Relaxed structures: F-43m YNiSb(110) on P21/m Bi2In4S9(001)

3 cells of YNiSb(110) on 2 of Bi2In4S9(001), with [1-1-2] along [010]; the film is strained by +1.8% and +1.5% in the plane and −1.0% along its normal. The learned potential PET-MAD placed the film on the substrate, for up to three pairs of terminations. DFT then relaxed up to 6 Å on each side of the interface, with the rest of the substrate held and the rest of the film rigid, and the same atoms of each slab alone.

The interface (16 Bi, 32 In, 30 Ni, 72 S, 30 Sb and 30 Y atoms), relaxed in r2SCAN+rVV10:
210
Lattice="7.8496 0 0 0 11.127 0 0 0 67.2" pbc="T T F"
S 2.934 2.212 7.205
S 6.859 2.212 7.205
S 0.987 8.761 7.72
S 4.912 8.761 7.72
In 0.974 3.622 8.088
In 4.898 3.622 8.088
S 2.939 5.414 8.504
S 6.864 5.414 8.504
Bi 0.988 0.069 8.62
Bi 4.913 0.069 8.62
In 2.947 7.975 9.321
In 6.872 7.975 9.321
S 2.95 10.498 10.28
S 6.874 10.498 10.28
S 0.979 2.996 10.564
S 4.903 2.996 10.564
In 2.941 4.548 10.948
In 6.866 4.548 10.948
S 0.984 7.207 10.87
S 4.908 7.207 10.87
Bi 0.981 10.96 12.994
Bi 4.906 10.96 12.994
S 2.944 1.674 13.34
S 6.868 1.674 13.34
S 2.944 5.205 13.325
S 6.868 5.205 13.325
In 0.981 6.854 13.367
In 4.906 6.854 13.367
S 2.944 8.853 13.717
S 6.868 8.853 13.717
S 0.981 10.969 15.583
S 4.906 10.969 15.583
In 2.944 1.841 15.933
In 6.868 1.841 15.933
S 0.981 3.49 15.975
S 4.906 3.49 15.975
S 0.981 7.021 15.96
S 4.906 7.021 15.96
Bi 2.944 8.863 16.306
Bi 6.868 8.863 16.306
In 0.981 4.766 18.059
In 4.906 4.766 18.059
S 2.944 0.719 18.178
S 6.868 0.719 18.178
S 2.944 6.057 18.848
S 6.868 6.057 18.848
S 0.981 9.226 19.701
S 4.906 9.226 19.701
In 0.981 0.733 19.785
In 4.906 0.733 19.785
S 0.981 3.285 20.173
S 4.906 3.285 20.173
In 2.944 4.758 21.197
In 6.868 4.758 21.197
Bi 2.944 8.914 21.503
Bi 6.868 8.914 21.503
S 2.944 0.433 21.678
S 6.868 0.433 21.678
S 0.981 6.323 22.02
S 4.906 6.323 22.02
S 2.944 3.588 23.478
S 6.868 3.588 23.478
S 0.981 9.478 23.821
S 4.906 9.478 23.821
Bi 0.981 0.997 23.996
Bi 4.906 0.997 23.996
In 0.981 5.153 24.301
In 4.906 5.153 24.301
S 2.944 6.626 25.325
S 6.868 6.626 25.325
In 2.944 9.178 25.713
In 6.868 9.178 25.713
S 2.944 0.685 25.797
S 6.868 0.685 25.797
S 0.981 3.854 26.65
S 4.906 3.854 26.65
S 0.981 9.192 27.32
S 4.906 9.192 27.32
In 2.944 5.145 27.439
In 6.868 5.145 27.439
Bi 0.981 1.049 29.193
Bi 4.906 1.049 29.193
S 2.944 2.89 29.538
S 6.868 2.89 29.538
S 2.944 6.421 29.523
S 6.868 6.421 29.523
In 0.981 8.07 29.566
In 4.906 8.07 29.566
S 2.944 10.069 29.916
S 6.868 10.069 29.916
S 0.981 1.058 31.781
S 4.906 1.058 31.781
In 2.944 3.057 32.131
In 6.868 3.057 32.131
S 0.981 4.706 32.173
S 4.906 4.706 32.173
S 0.981 8.237 32.158
S 4.906 8.237 32.158
Bi 2.944 10.078 32.504
Bi 6.868 10.078 32.504
In 0.981 6.079 34.173
S 6.887 1.976 34.391
In 4.868 5.79 34.382
S 3.078 2.102 34.459
S 2.947 7.146 35.131
S 6.814 7.113 35.136
S 0.817 10.32 35.238
S 4.849 10.356 35.356
In 1.047 1.725 35.782
In 5.037 1.678 36.018
S 0.986 4.343 36.241
S 4.988 4.241 36.517
Bi 2.678 9.57 36.784
Bi 6.388 9.351 37.438
In 7.039 5.75 37.454
In 2.867 5.118 37.738
S 2.018 0.931 38.008
S 4.849 7.251 38.023
S 0.895 7.908 38.069
S 6.222 1.711 38.319
Y 5.365 3.926 39.775
Y 0.083 0.29 39.916
Y 2.859 7.537 39.934
Ni 0.07 8.567 40.059
Ni 2.631 4.721 40.198
Ni 5.213 1.202 40.28
Sb 2.863 2.154 40.291
Sb 0.125 5.72 40.274
Sb 5.367 9.676 40.269
Ni 1.362 1.105 42.207
Ni 6.541 4.776 42.239
Sb 3.972 5.668 42.239
Sb 1.35 9.417 42.169
Sb 6.544 2.045 42.275
Y 6.553 7.576 42.285
Ni 3.962 8.484 42.282
Y 3.916 0.128 42.397
Y 1.274 3.823 42.373
Y 0.038 0.145 44.446
Ni 5.296 1.093 44.523
Sb 2.649 2.016 44.519
Y 5.256 3.859 44.491
Ni 2.663 4.803 44.506
Sb 0.013 5.732 44.495
Y 2.639 7.569 44.453
Ni 0.042 8.51 44.479
Sb 5.276 9.414 44.507
Y 3.946 0.148 46.689
Ni 1.345 1.086 46.689
Sb 6.574 2.009 46.687
Y 1.33 3.857 46.689
Ni 6.578 4.795 46.689
Sb 3.958 5.718 46.687
Y 6.563 7.566 46.689
Ni 3.961 8.505 46.689
Sb 1.341 9.427 46.687
Y 0.021 0.148 48.899
Ni 5.269 1.086 48.898
Sb 2.65 2.009 48.897
Y 5.255 3.857 48.899
Ni 2.653 4.795 48.898
Sb 0.033 5.718 48.897
Y 2.638 7.566 48.899
Ni 0.036 8.505 48.898
Sb 5.266 9.427 48.897
Y 3.946 0.148 51.108
Ni 1.345 1.086 51.108
Sb 6.574 2.009 51.107
Y 1.33 3.857 51.108
Ni 6.578 4.795 51.108
Sb 3.958 5.718 51.107
Y 6.563 7.566 51.108
Ni 3.961 8.505 51.108
Sb 1.341 9.427 51.107
Y 0.021 0.148 53.318
Ni 5.269 1.086 53.318
Sb 2.65 2.009 53.317
Y 5.255 3.857 53.318
Ni 2.653 4.795 53.318
Sb 0.033 5.718 53.317
Y 2.638 7.566 53.318
Ni 0.036 8.505 53.318
Sb 5.266 9.427 53.317
Y 3.946 0.148 55.528
Ni 1.345 1.086 55.528
Sb 6.574 2.009 55.527
Y 1.33 3.857 55.528
Ni 6.578 4.795 55.528
Sb 3.958 5.718 55.527
Y 6.563 7.566 55.528
Ni 3.961 8.505 55.528
Sb 1.341 9.427 55.527
Y 0.013 0.142 57.733
Ni 5.249 1.074 57.741
Y 5.246 3.851 57.733
Ni 2.633 4.783 57.741
Y 2.629 7.56 57.733
Ni 0.016 8.492 57.741
Sb 2.655 2.015 57.752
Sb 0.038 5.724 57.752
Sb 5.271 9.433 57.752
Ni 1.288 1.053 59.762
Ni 6.521 4.762 59.762
Ni 3.905 8.471 59.762
Y 3.972 0.168 59.946
Y 1.355 3.877 59.946
Y 6.588 7.586 59.946
Sb 6.623 2.05 60.007
Sb 4.006 5.759 60.007
Sb 1.39 9.468 60.007

The strained slab of F-43m YNiSb(110) alone (30 Ni, 30 Sb and 30 Y atoms), relaxed in r2SCAN+rVV10:
90
Lattice="7.8496 0 0 0 11.127 0 0 0 33.6" pbc="T T F"
Sb 2.681 2.037 6.812
Sb 0.064 5.745 6.812
Sb 5.297 9.455 6.812
Y 0.03 0.158 6.891
Y 5.263 3.866 6.891
Y 2.647 7.575 6.891
Ni 5.237 1.068 7.085
Ni 2.621 4.777 7.085
Ni 0.005 8.486 7.085
Y 3.931 0.137 9.071
Ni 1.283 1.041 9.071
Sb 6.578 2.017 9.055
Y 1.315 3.846 9.071
Ni 6.516 4.75 9.071
Sb 3.962 5.726 9.055
Y 6.548 7.555 9.071
Ni 3.9 8.459 9.071
Sb 1.345 9.434 9.055
Y 0.006 0.136 11.273
Ni 5.273 1.089 11.287
Sb 2.632 2 11.28
Y 5.239 3.846 11.273
Ni 2.656 4.798 11.287
Sb 0.016 5.709 11.28
Y 2.622 7.555 11.273
Ni 0.04 8.507 11.287
Sb 5.249 9.418 11.28
Y 3.94 0.144 13.479
Ni 1.339 1.083 13.479
Sb 6.568 2.006 13.477
Y 1.324 3.853 13.479
Ni 6.572 4.792 13.479
Sb 3.952 5.715 13.477
Y 6.557 7.562 13.479
Ni 3.955 8.501 13.479
Sb 1.335 9.424 13.477
Y 0.015 0.144 15.689
Ni 5.263 1.083 15.688
Sb 2.644 2.006 15.687
Y 5.248 3.853 15.689
Ni 2.647 4.792 15.688
Sb 0.027 5.715 15.687
Y 2.632 7.562 15.689
Ni 0.03 8.501 15.688
Sb 5.26 9.424 15.687
Y 3.94 0.144 17.898
Ni 1.339 1.083 17.898
Sb 6.568 2.006 17.897
Y 1.324 3.853 17.898
Ni 6.572 4.792 17.898
Sb 3.952 5.715 17.897
Y 6.557 7.562 17.898
Ni 3.955 8.501 17.898
Sb 1.335 9.424 17.897
Y 0.015 0.144 20.108
Ni 5.263 1.083 20.108
Sb 2.644 2.006 20.107
Y 5.248 3.853 20.108
Ni 2.647 4.792 20.108
Sb 0.027 5.715 20.107
Y 2.632 7.562 20.108
Ni 0.03 8.501 20.108
Sb 5.26 9.424 20.107
Y 3.94 0.144 22.318
Ni 1.339 1.083 22.318
Sb 6.568 2.006 22.317
Y 1.324 3.853 22.318
Ni 6.572 4.792 22.318
Sb 3.952 5.715 22.317
Y 6.557 7.562 22.318
Ni 3.955 8.501 22.318
Sb 1.335 9.424 22.317
Y 0.007 0.138 24.523
Ni 5.243 1.07 24.531
Sb 2.649 2.012 24.542
Y 5.24 3.847 24.523
Ni 2.627 4.779 24.531
Sb 0.032 5.721 24.542
Y 2.623 7.556 24.523
Ni 0.01 8.488 24.531
Sb 5.265 9.43 24.542
Ni 1.282 1.05 26.552
Ni 6.515 4.759 26.552
Ni 3.899 8.468 26.552
Y 3.966 0.165 26.736
Y 1.349 3.874 26.736
Y 6.582 7.583 26.736
Sb 6.617 2.046 26.797
Sb 4 5.755 26.797
Sb 1.384 9.464 26.797

The interface (16 Bi, 32 In, 30 Ni, 72 S, 30 Sb and 30 Y atoms), relaxed in r2SCAN+rVV10:
210
Lattice="7.8496 0 0 0 11.127 0 0 0 71.68" pbc="T T F"
Bi 0.971 10.991 7.133
Bi 4.895 10.991 7.133
S 2.934 1.51 7.494
S 6.859 1.51 7.494
S 0.973 10.216 9.498
S 4.897 10.216 9.498
In 2.935 0.742 10.399
In 6.86 0.742 10.399
S 0.974 2.454 10.421
S 4.899 2.454 10.421
In 0.979 3.542 12.591
In 4.904 3.542 12.591
S 2.941 10.638 12.558
S 6.866 10.638 12.558
S 2.941 4.879 13.256
S 6.866 4.879 13.256
S 0.98 8.017 14.172
S 4.905 8.017 14.172
In 0.979 10.613 14.185
In 4.904 10.613 14.185
S 0.981 2.07 14.619
S 4.906 2.07 14.619
In 2.944 3.542 15.643
In 6.868 3.542 15.643
Bi 2.944 7.698 15.948
Bi 6.868 7.698 15.948
S 2.944 10.344 16.124
S 6.868 10.344 16.124
S 0.981 5.108 16.466
S 4.906 5.108 16.466
S 2.944 2.372 17.924
S 6.868 2.372 17.924
S 0.981 8.262 18.266
S 4.906 8.262 18.266
Bi 0.981 10.908 18.442
Bi 4.906 10.908 18.442
In 0.981 3.938 18.747
In 4.906 3.938 18.747
S 2.944 5.41 19.771
S 6.868 5.41 19.771
In 2.944 7.962 20.159
In 6.868 7.962 20.159
S 2.944 10.596 20.243
S 6.868 10.596 20.243
S 0.981 2.639 21.096
S 4.906 2.639 21.096
S 0.981 7.976 21.766
S 4.906 7.976 21.766
In 2.944 3.929 21.885
In 6.868 3.929 21.885
Bi 0.981 10.96 23.639
Bi 4.906 10.96 23.639
S 2.944 1.674 23.984
S 6.868 1.674 23.984
S 2.944 5.205 23.969
S 6.868 5.205 23.969
In 0.981 6.854 24.012
In 4.906 6.854 24.012
S 2.944 8.853 24.361
S 6.868 8.853 24.361
S 0.981 10.969 26.227
S 4.906 10.969 26.227
In 2.944 1.841 26.577
In 6.868 1.841 26.577
S 0.981 3.49 26.619
S 4.906 3.49 26.619
S 0.981 7.021 26.604
S 4.906 7.021 26.604
Bi 2.944 8.863 26.95
Bi 6.868 8.863 26.95
In 0.981 4.766 28.704
In 4.906 4.766 28.704
S 2.944 0.719 28.823
S 6.868 0.719 28.823
S 2.944 6.057 29.493
S 6.868 6.057 29.493
S 0.981 9.226 30.346
S 4.906 9.226 30.346
In 0.981 0.733 30.43
In 4.906 0.733 30.43
S 0.981 3.285 30.817
S 4.906 3.285 30.817
In 2.944 4.758 31.841
In 6.868 4.758 31.841
Bi 2.944 8.914 32.147
Bi 6.868 8.914 32.147
S 2.944 0.433 32.322
S 6.868 0.433 32.322
S 0.981 6.323 32.664
S 4.906 6.323 32.664
S 2.944 3.588 34.123
S 6.868 3.588 34.123
S 0.981 9.478 34.465
S 4.906 9.478 34.465
Bi 0.981 0.997 34.64
Bi 4.906 0.997 34.64
In 0.981 5.153 34.945
In 4.906 5.153 34.945
S 2.96 6.693 35.859
S 6.85 6.698 35.936
S 2.927 0.721 36.418
S 6.893 0.714 36.423
In 2.92 9.258 36.382
In 6.927 9.259 36.42
S 0.934 3.924 37.39
S 4.917 3.889 37.364
In 2.935 5.255 37.892
In 6.834 5.318 38.029
S 4.909 9.378 37.964
S 1.034 8.969 38.069
S 3.057 6.369 40.041
In 5.007 8.183 40.054
S 6.77 6.334 40.271
In 1.166 8.076 40.468
S 7.12 9.779 40.83
S 3.331 9.435 41.568
Bi 4.458 4.937 42.527
S 6.564 3.285 42.864
S 1.324 6.956 42.946
Bi 6.252 9.577 43.161
Y 2.962 8.698 44.116
Y 0.303 4.958 44.316
Y 5.59 1.404 44.55
Sb 2.917 3.164 44.588
Ni 0.099 7.985 44.588
Sb 5.542 6.799 44.736
Ni 2.873 0.529 44.793
Ni 5.476 4.135 44.782
Sb 0.494 10.658 44.786
Sb 1.522 6.978 46.704
Ni 4.134 7.86 46.726
Sb 4.183 10.596 46.701
Ni 6.839 0.458 46.801
Sb 6.804 3.248 46.821
Ni 1.508 4.209 46.752
Y 1.587 1.445 46.875
Y 4.102 5.077 46.868
Y 6.763 8.824 46.873
Ni 2.893 0.431 49.026
Y 5.479 1.368 48.988
Sb 2.868 3.241 49.047
Ni 5.498 4.146 49.027
Y 0.249 5.111 48.989
Sb 5.467 6.939 49.014
Ni 0.271 7.859 49.004
Y 2.863 8.793 48.971
Sb 0.261 10.658 49.029
Ni 6.8 0.445 51.211
Y 1.552 1.384 51.211
Sb 6.797 3.232 51.209
Ni 1.567 4.154 51.211
Y 4.168 5.093 51.211
Sb 1.563 6.941 51.209
Ni 4.183 7.863 51.211
Y 6.785 8.802 51.211
Sb 4.18 10.65 51.209
Ni 2.875 0.445 53.42
Y 5.477 1.384 53.421
Sb 2.872 3.232 53.419
Ni 5.492 4.154 53.42
Y 0.244 5.093 53.421
Sb 5.488 6.941 53.419
Ni 0.259 7.863 53.42
Y 2.86 8.802 53.421
Sb 0.255 10.65 53.419
Ni 6.8 0.445 55.63
Y 1.552 1.384 55.63
Sb 6.797 3.232 55.629
Ni 1.567 4.154 55.63
Y 4.168 5.093 55.63
Sb 1.563 6.941 55.629
Ni 4.183 7.863 55.63
Y 6.785 8.802 55.63
Sb 4.18 10.65 55.629
Ni 2.875 0.445 57.84
Y 5.477 1.384 57.84
Sb 2.872 3.232 57.839
Ni 5.492 4.154 57.84
Y 0.244 5.093 57.84
Sb 5.488 6.941 57.839
Ni 0.259 7.863 57.84
Y 2.86 8.802 57.84
Sb 0.255 10.65 57.839
Sb 6.797 3.232 60.049
Sb 1.563 6.941 60.049
Sb 4.18 10.65 60.049
Ni 6.8 0.445 60.05
Y 1.552 1.384 60.05
Ni 1.567 4.154 60.05
Y 4.168 5.093 60.05
Ni 4.183 7.863 60.05
Y 6.785 8.802 60.05
Ni 2.855 0.458 62.263
Y 5.468 1.39 62.255
Sb 2.877 3.226 62.274
Ni 5.471 4.167 62.263
Y 0.235 5.099 62.255
Sb 5.494 6.935 62.274
Ni 0.238 7.876 62.263
Y 2.852 8.808 62.255
Sb 0.261 10.644 62.274
Ni 6.743 0.479 64.284
Ni 1.51 4.188 64.284
Ni 4.127 7.897 64.284
Y 1.577 1.364 64.468
Sb 6.845 3.191 64.529
Y 4.194 5.073 64.468
Sb 1.612 6.9 64.529
Y 6.81 8.782 64.468
Sb 4.229 10.609 64.529

The interface (16 Bi, 32 In, 30 Ni, 72 S, 30 Sb and 30 Y atoms), relaxed in r2SCAN+rVV10:
210
Lattice="7.8496 0 0 0 11.127 0 0 0 67.2" pbc="T T F"
S 2.253 0.038 6.873
S 6.178 0.038 6.873
In 1.527 2.415 7.319
In 5.452 2.415 7.319
S 3.44 3.932 7.295
S 7.365 3.932 7.295
In 0.333 10.594 8.522
In 4.257 10.594 8.522
S 0.827 8.088 8.631
S 4.752 8.088 8.631
S 0.979 1.736 9.664
S 4.903 1.736 9.664
In 3.086 3.481 10.14
In 7.011 3.481 10.14
Bi 2.799 7.756 10.474
Bi 6.724 7.756 10.474
S 2.897 10.298 10.706
S 6.821 10.298 10.706
S 1.104 5.033 10.831
S 5.029 5.033 10.831
S 2.944 2.372 12.448
S 6.868 2.372 12.448
S 0.981 8.262 12.79
S 4.906 8.262 12.79
Bi 0.981 10.908 12.965
Bi 4.906 10.908 12.965
In 0.981 3.938 13.27
In 4.906 3.938 13.27
S 2.944 5.41 14.294
S 6.868 5.41 14.294
In 2.944 7.962 14.682
In 6.868 7.962 14.682
S 2.944 10.596 14.766
S 6.868 10.596 14.766
S 0.981 2.639 15.619
S 4.906 2.639 15.619
S 0.981 7.976 16.289
S 4.906 7.976 16.289
In 2.944 3.929 16.408
In 6.868 3.929 16.408
Bi 0.981 10.96 18.162
Bi 4.906 10.96 18.162
S 2.944 1.674 18.507
S 6.868 1.674 18.507
S 2.944 5.205 18.492
S 6.868 5.205 18.492
In 0.981 6.854 18.535
In 4.906 6.854 18.535
S 2.944 8.853 18.884
S 6.868 8.853 18.884
S 0.981 10.969 20.75
S 4.906 10.969 20.75
In 2.944 1.841 21.1
In 6.868 1.841 21.1
S 0.981 3.49 21.142
S 4.906 3.49 21.142
S 0.981 7.021 21.128
S 4.906 7.021 21.128
Bi 2.944 8.863 21.473
Bi 6.868 8.863 21.473
In 0.981 4.766 23.227
In 4.906 4.766 23.227
S 2.944 0.719 23.346
S 6.868 0.719 23.346
S 2.944 6.057 24.016
S 6.868 6.057 24.016
S 0.981 9.226 24.869
S 4.906 9.226 24.869
In 0.981 0.733 24.953
In 4.906 0.733 24.953
S 0.981 3.285 25.34
S 4.906 3.285 25.34
In 2.944 4.758 26.365
In 6.868 4.758 26.365
Bi 2.944 8.914 26.67
Bi 6.868 8.914 26.67
S 2.944 0.433 26.845
S 6.868 0.433 26.845
S 0.981 6.323 27.187
S 4.906 6.323 27.187
S 2.944 3.588 28.646
S 6.868 3.588 28.646
S 0.981 9.478 28.988
S 4.906 9.478 28.988
Bi 0.981 0.997 29.163
Bi 4.906 0.997 29.163
In 0.981 5.153 29.469
In 4.906 5.153 29.469
S 2.944 6.626 30.493
S 6.868 6.626 30.493
In 2.944 9.178 30.881
In 6.868 9.178 30.881
S 2.944 0.685 30.964
S 6.868 0.685 30.964
S 0.981 3.854 31.817
S 4.906 3.854 31.817
S 0.981 9.192 32.487
S 4.906 9.192 32.487
In 2.944 5.145 32.606
In 6.868 5.145 32.606
Bi 0.965 0.645 33.767
Bi 4.845 1.214 34.485
S 7.078 2.853 34.625
In 5.048 8.003 34.648
S 2.986 6.53 34.653
S 7.004 6.452 34.652
S 2.902 3.027 34.809
In 1.085 8.292 34.856
S 6.975 10.329 35.022
S 2.698 10.468 35.156
S 4.965 1.298 37.09
In 7.163 2.922 37.065
In 3.49 3.4 37.246
S 4.997 7.982 37.246
S 0.717 7.971 37.296
Bi 6.865 10.132 37.98
S 1.414 4.436 38.202
Bi 2.874 9.11 38.18
S 5.55 4.624 38.316
S 0.679 1.109 38.514
Y 5.139 7.077 39.973
Y 7.616 3.358 40.24
Ni 4.944 4.336 40.442
Ni 7.522 0.61 40.503
Sb 4.984 1.516 40.491
Ni 2.506 8.002 40.485
Y 2.368 11.019 40.48
Sb 2.558 5.424 40.57
Sb 7.732 8.995 40.62
Ni 1.064 4.337 42.484
Sb 6.255 5.262 42.514
Sb 0.993 1.578 42.632
Y 3.66 3.342 42.644
Ni 6.245 7.988 42.563
Sb 3.692 8.913 42.57
Ni 3.647 0.609 42.688
Y 1.012 7.076 42.677
Y 6.229 10.804 42.686
Ni 7.595 0.648 44.844
Y 7.571 3.419 44.792
Ni 4.986 4.333 44.82
Sb 2.362 5.244 44.824
Y 4.969 7.092 44.798
Ni 2.372 8.024 44.834
Sb 7.574 8.947 44.834
Y 2.336 10.786 44.821
Sb 4.962 1.543 44.862
Ni 3.664 0.617 47.025
Sb 1.044 1.54 47.024
Y 3.649 3.387 47.025
Ni 1.048 4.326 47.025
Sb 6.277 5.249 47.024
Y 1.033 7.096 47.025
Ni 6.281 8.035 47.025
Sb 3.661 8.958 47.024
Y 6.266 10.805 47.025
Ni 7.589 0.617 49.235
Sb 4.969 1.54 49.233
Y 7.574 3.387 49.235
Ni 4.973 4.326 49.235
Sb 2.353 5.249 49.233
Y 4.957 7.096 49.235
Ni 2.356 8.035 49.235
Sb 7.586 8.958 49.233
Y 2.341 10.805 49.235
Ni 3.664 0.617 51.445
Sb 1.044 1.54 51.443
Y 3.649 3.387 51.445
Ni 1.048 4.326 51.445
Sb 6.277 5.249 51.443
Y 1.033 7.096 51.445
Ni 6.281 8.035 51.445
Sb 3.661 8.958 51.443
Y 6.266 10.805 51.445
Ni 7.589 0.617 53.654
Sb 4.969 1.54 53.653
Y 7.574 3.387 53.655
Ni 4.973 4.326 53.654
Sb 2.353 5.249 53.653
Y 4.957 7.096 53.655
Ni 2.356 8.035 53.654
Sb 7.586 8.958 53.653
Y 2.341 10.805 53.655
Ni 3.664 0.617 55.864
Sb 1.044 1.54 55.863
Y 3.649 3.387 55.864
Ni 1.048 4.326 55.864
Sb 6.277 5.249 55.863
Y 1.033 7.096 55.864
Ni 6.281 8.035 55.864
Sb 3.661 8.958 55.863
Y 6.266 10.805 55.864
Ni 7.569 0.604 58.077
Sb 4.974 1.546 58.089
Y 7.565 3.381 58.069
Ni 4.952 4.313 58.077
Sb 2.358 5.255 58.089
Y 4.949 7.09 58.069
Ni 2.336 8.022 58.077
Sb 7.591 8.964 58.089
Y 2.332 10.799 58.069
Ni 3.608 0.584 60.098
Ni 0.991 4.293 60.098
Ni 6.224 8.002 60.098
Sb 1.093 1.58 60.344
Y 3.675 3.407 60.282
Sb 6.326 5.289 60.344
Y 1.058 7.117 60.282
Sb 3.709 8.998 60.344
Y 6.291 10.825 60.282
